Relaxed surfaces of Ti2MoB6 (P6/mmm)

Miller indices refer to the conventional cell with roughly a = 5.3 Å, c = 3.2 Å. A slab's termination, or an adsorbate's site, needn't be the most stable one. Unless it was free, the lattice is the bulk crystal's, which may come from another functional.

A (11-21) slab (30 B, 5 Mo and 10 Ti atoms), relaxed in RPBE:
45
Lattice="6.2094 0 0 -0.602 6.1802 0 0 0 23.591" pbc="T T F"
B 3.881 2.032 7.423
B 1.646 4.06 7.423
B 5.534 6.1 7.393
Ti 2.255 0.194 7.749
Ti -0.025 2.263 7.749
B 4.601 0.531 7.811
Mo 3.934 4.335 7.844
B 0.082 4.631 7.811
B 2.323 2.56 7.86
B 1.593 1.756 9.368
B 5.55 3.812 9.394
B 3.256 5.894 9.394
Mo 5.591 6.162 9.748
Ti 3.934 2.064 9.774
Ti 1.673 4.116 9.774
B 2.353 0.304 10.065
B 0.074 2.371 10.065
B 4.013 4.423 10.093
B 5.524 1.535 11.457
B 3.266 3.599 11.459
B 0.992 5.646 11.457
Mo 1.668 1.839 11.795
Ti 5.61 3.896 11.795
Ti 3.334 5.962 11.795
B 0.071 0.078 12.132
B 4.023 2.143 12.134
B 1.743 4.212 12.134
B 3.263 1.307 13.526
B 0.984 3.374 13.526
B 4.931 5.435 13.498
Ti 5.612 1.614 13.817
Mo 3.353 3.696 13.843
Ti 1.062 5.742 13.817
B 1.744 1.922 14.223
B 5.688 3.964 14.197
B 3.394 6.046 14.197
B 1.014 1.118 15.731
Mo 5.011 5.523 15.747
Ti 3.362 1.415 15.842
B 4.945 3.147 15.78
Ti 1.082 3.484 15.842
B 2.653 5.227 15.78
B 5.665 1.646 16.168
B 3.41 3.758 16.198
B 1.089 5.798 16.168

A (11-21) slab with Cl added as an adsorbate (30 B, 1 Cl, 5 Mo and 10 Ti atoms), relaxed in RPBE with the first 24 atoms held:
46
Lattice="6.2094 0 0 -0.602 6.1802 0 0 0 23.591" pbc="T T F"
B 5.534 6.1 6.143
B 3.881 2.032 6.173
B 1.646 4.06 6.173
Ti 2.255 0.194 6.499
Ti -0.025 2.263 6.499
B 4.601 0.531 6.561
B 2.323 2.56 6.61
Mo 3.934 4.335 6.594
B 0.082 4.631 6.561
B 1.593 1.756 8.118
B 5.55 3.812 8.144
B 3.256 5.894 8.144
Ti 3.934 2.064 8.524
Ti 1.673 4.116 8.524
Mo 5.591 6.162 8.498
B 2.353 0.304 8.815
B 0.074 2.371 8.815
B 4.013 4.423 8.843
B 5.524 1.535 10.207
B 3.266 3.599 10.209
B 0.992 5.646 10.207
Mo 1.668 1.839 10.545
Ti 5.61 3.896 10.545
Ti 3.334 5.962 10.545
B 0.073 0.081 10.882
B 4.023 2.148 10.886
B 1.748 4.213 10.886
B 4.94 5.444 12.246
B 3.265 1.313 12.274
B 0.99 3.377 12.274
Ti 5.614 1.623 12.562
Mo 3.357 3.7 12.635
Ti 1.071 5.745 12.562
B 5.685 3.971 12.933
B 3.401 6.043 12.933
B 1.749 1.928 12.975
B 1.007 1.11 14.418
B 4.984 3.167 14.449
B 2.669 5.267 14.449
Mo 5.045 5.56 14.495
Ti 3.378 1.392 14.591
Ti 1.058 3.497 14.591
B 5.679 1.668 14.915
B 1.11 5.814 14.915
B 3.528 3.888 15.03
Cl 2.728 3.007 16.55

A (11-21) slab with Cl added as an adsorbate (30 B, 1 Cl, 5 Mo and 10 Ti atoms), relaxed in RPBE with the first 24 atoms held:
46
Lattice="6.2094 0 0 -0.602 6.1802 0 0 0 23.591" pbc="T T F"
B 5.534 6.1 6.143
B 3.881 2.032 6.173
B 1.646 4.06 6.173
Ti 2.255 0.194 6.499
Ti -0.025 2.263 6.499
B 4.601 0.531 6.561
B 2.323 2.56 6.61
Mo 3.934 4.335 6.594
B 0.082 4.631 6.561
B 1.593 1.756 8.118
B 5.55 3.812 8.144
B 3.256 5.894 8.144
Ti 3.934 2.064 8.524
Ti 1.673 4.116 8.524
Mo 5.591 6.162 8.498
B 2.353 0.304 8.815
B 0.074 2.371 8.815
B 4.013 4.423 8.843
B 5.524 1.535 10.207
B 3.266 3.599 10.209
B 0.992 5.646 10.207
Mo 1.668 1.839 10.545
Ti 5.61 3.896 10.545
Ti 3.334 5.962 10.545
B 0.076 0.08 10.885
B 4.025 2.143 10.881
B 1.745 4.217 10.888
B 4.934 5.433 12.24
B 3.271 1.312 12.274
B 0.99 3.377 12.279
Ti 5.617 1.615 12.567
Mo 3.352 3.7 12.599
Ti 1.063 5.737 12.594
B 5.696 3.971 12.943
B 1.752 1.914 12.969
B 3.399 6.053 12.953
B 1.025 1.152 14.446
B 4.939 3.148 14.462
B 2.682 5.245 14.466
Mo 4.996 5.527 14.494
Ti 3.38 1.447 14.59
Ti 1.084 3.473 14.597
B 5.679 1.668 14.904
B 3.408 3.771 14.939
B 1.181 5.891 15.012
Cl 0.427 5.11 16.604

A (11-21) slab with Cl added as an adsorbate (30 B, 1 Cl, 5 Mo and 10 Ti atoms), relaxed in RPBE with the first 24 atoms held:
46
Lattice="6.2094 0 0 -0.602 6.1802 0 0 0 23.591" pbc="T T F"
B 5.534 6.1 6.143
B 3.881 2.032 6.173
B 1.646 4.06 6.173
Ti 2.255 0.194 6.499
Ti -0.025 2.263 6.499
B 4.601 0.531 6.561
B 2.323 2.56 6.61
Mo 3.934 4.335 6.594
B 0.082 4.631 6.561
B 1.593 1.756 8.118
B 5.55 3.812 8.144
B 3.256 5.894 8.144
Ti 3.934 2.064 8.524
Ti 1.673 4.116 8.524
Mo 5.591 6.162 8.498
B 2.353 0.304 8.815
B 0.074 2.371 8.815
B 4.013 4.423 8.843
B 5.524 1.535 10.207
B 3.266 3.599 10.209
B 0.992 5.646 10.207
Mo 1.668 1.839 10.545
Ti 5.61 3.896 10.545
Ti 3.334 5.962 10.545
B 0.072 0.077 10.882
B 4.024 2.142 10.883
B 1.744 4.209 10.89
B 4.932 5.434 12.248
B 3.257 1.305 12.276
B 0.99 3.372 12.295
Ti 5.616 1.614 12.555
Mo 3.372 3.685 12.589
Ti 1.057 5.753 12.562
B 1.743 1.935 12.99
B 5.701 3.956 12.964
B 3.39 6.045 12.951
B 0.988 1.099 14.414
B 4.926 3.123 14.456
B 2.646 5.22 14.515
Mo 5.01 5.518 14.491
Ti 3.353 1.411 14.59
B 5.624 1.6 14.883
Ti 1.09 3.477 14.865
B 3.423 3.759 14.926
B 1.09 5.814 14.893
Cl 0.931 3.24 17.141

A (11-21) slab with OH added as an adsorbate (30 B, 1 H, 5 Mo, 1 O and 10 Ti atoms), relaxed in RPBE with the first 24 atoms held:
47
Lattice="6.2094 0 0 -0.602 6.1802 0 0 0 23.591" pbc="T T F"
B 5.534 6.1 6.143
B 3.881 2.032 6.173
B 1.646 4.06 6.173
Ti 2.255 0.194 6.499
Ti -0.025 2.263 6.499
B 4.601 0.531 6.561
B 2.323 2.56 6.61
Mo 3.934 4.335 6.594
B 0.082 4.631 6.561
B 1.593 1.756 8.118
B 5.55 3.812 8.144
B 3.256 5.894 8.144
Ti 3.934 2.064 8.524
Ti 1.673 4.116 8.524
Mo 5.591 6.162 8.498
B 2.353 0.304 8.815
B 0.074 2.371 8.815
B 4.013 4.423 8.843
B 5.524 1.535 10.207
B 3.266 3.599 10.209
B 0.992 5.646 10.207
Mo 1.668 1.839 10.545
Ti 5.61 3.896 10.545
Ti 3.334 5.962 10.545
B 0.074 0.082 10.883
B 4.024 2.149 10.887
B 1.749 4.213 10.887
B 4.941 5.445 12.247
B 3.265 1.315 12.275
B 0.992 3.377 12.275
Ti 5.614 1.624 12.565
Mo 3.361 3.705 12.648
Ti 1.072 5.745 12.565
B 5.688 3.972 12.929
B 3.402 6.046 12.928
B 1.749 1.928 12.981
B 1.002 1.105 14.428
B 4.99 3.168 14.427
B 2.669 5.274 14.427
Mo 5.037 5.551 14.499
Ti 3.377 1.395 14.59
Ti 1.061 3.496 14.591
B 5.677 1.67 14.927
B 1.113 5.813 14.927
B 3.521 3.88 15.032
O 2.761 3.04 16.043
H 2.95 3.237 16.975

A (11-21) slab with OH added as an adsorbate (30 B, 1 H, 5 Mo, 1 O and 10 Ti atoms), relaxed in RPBE with the first 24 atoms held:
47
Lattice="6.2094 0 0 -0.602 6.1802 0 0 0 23.591" pbc="T T F"
B 5.534 6.1 6.143
B 3.881 2.032 6.173
B 1.646 4.06 6.173
Ti 2.255 0.194 6.499
Ti -0.025 2.263 6.499
B 4.601 0.531 6.561
B 2.323 2.56 6.61
Mo 3.934 4.335 6.594
B 0.082 4.631 6.561
B 1.593 1.756 8.118
B 5.55 3.812 8.144
B 3.256 5.894 8.144
Ti 3.934 2.064 8.524
Ti 1.673 4.116 8.524
Mo 5.591 6.162 8.498
B 2.353 0.304 8.815
B 0.074 2.371 8.815
B 4.013 4.423 8.843
B 5.524 1.535 10.207
B 3.266 3.599 10.209
B 0.992 5.646 10.207
Mo 1.668 1.839 10.545
Ti 5.61 3.896 10.545
Ti 3.334 5.962 10.545
B 0.077 0.082 10.883
B 4.024 2.143 10.878
B 1.745 4.217 10.891
B 4.933 5.431 12.233
B 3.265 1.316 12.271
B 0.986 3.375 12.287
Ti 5.617 1.622 12.567
Mo 3.348 3.692 12.589
Ti 1.057 5.733 12.606
B 5.694 3.973 12.948
B 3.404 6.058 12.939
B 1.748 1.909 12.978
B 2.685 5.253 14.414
B 1.019 1.139 14.48
B 4.943 3.166 14.493
Mo 4.97 5.551 14.466
Ti 3.376 1.452 14.581
Ti 1.087 3.486 14.609
B 5.667 1.664 14.913
B 3.406 3.788 14.934
B 1.181 5.862 15.052
O 0.703 5.07 16.242
H 1.337 5.088 16.983
